Relaxed crystal structures

BaMg3In9 (C2/m), relaxed in r2SCAN:
{"group": "C2/m", "cell": {"a": 6.233, "b": 15.09, "c": 7.825, "beta": 112.13}, "sites": [["Ba", "2a", 0, 0, 0], ["Mg", "2d", 0, 0.5, 0.5], ["Mg", "4e", 0.25, 0.25, 0], ["In", "2c", 0, 0, 0.5], ["In", "8j", 0.1021, 0.3888, 0.2198], ["In", "8j", 0.1775, 0.1773, 0.3487]]}

BaMg9In3 (C2/m), relaxed in r2SCAN:
{"group": "C2/m", "cell": {"a": 6.059, "b": 14.612, "c": 7.93, "beta": 112.51}, "sites": [["Ba", "2a", 0, 0, 0], ["Mg", "2c", 0, 0, 0.5], ["Mg", "8j", 0.1091, 0.3894, 0.2193], ["Mg", "8j", 0.1726, 0.1784, 0.3563], ["In", "2d", 0, 0.5, 0.5], ["In", "4e", 0.25, 0.25, 0]]}

Li9CaMg3 (C2/m), relaxed in r2SCAN:
{"group": "C2/m", "cell": {"a": 5.942, "b": 14.244, "c": 7.656, "beta": 110.75}, "sites": [["Li", "2a", 0, 0, 0], ["Li", "8j", 0.1031, 0.1067, 0.7164], ["Li", "8j", 0.1683, 0.3213, 0.8558], ["Ca", "2d", 0, 0.5, 0.5], ["Mg", "2b", 0, 0.5, 0], ["Mg", "4f", 0.25, 0.25, 0.5]]}

BaMg3Pb9 (C2/m), relaxed in r2SCAN:
{"group": "C2/m", "cell": {"a": 6.17, "b": 16.14, "c": 8.234, "beta": 106.45}, "sites": [["Ba", "2a", 0, 0, 0], ["Mg", "2d", 0, 0.5, 0.5], ["Mg", "4e", 0.25, 0.25, 0], ["Pb", "2c", 0, 0, 0.5], ["Pb", "8j", 0.0894, 0.3895, 0.2099], ["Pb", "8j", 0.1489, 0.1824, 0.3375]]}

Li3BaIn9 (C2/m), relaxed in r2SCAN:
{"group": "C2/m", "cell": {"a": 5.981, "b": 14.609, "c": 7.797, "beta": 111.48}, "sites": [["Li", "2a", 0, 0, 0], ["Li", "4f", 0.25, 0.25, 0.5], ["Ba", "2d", 0, 0.5, 0.5], ["In", "2b", 0, 0.5, 0], ["In", "8j", 0.1001, 0.1151, 0.72], ["In", "8j", 0.1771, 0.322, 0.8427]]}

BaMg3Sn9 (C2/m), relaxed in r2SCAN:
{"group": "C2/m", "cell": {"a": 6.178, "b": 15.553, "c": 7.669, "beta": 104.24}, "sites": [["Ba", "2a", 0, 0, 0], ["Mg", "2d", 0, 0.5, 0.5], ["Mg", "4e", 0.25, 0.25, 0], ["Sn", "2c", 0, 0, 0.5], ["Sn", "8j", 0.0781, 0.3876, 0.2075], ["Sn", "8j", 0.1303, 0.1843, 0.3409]]}
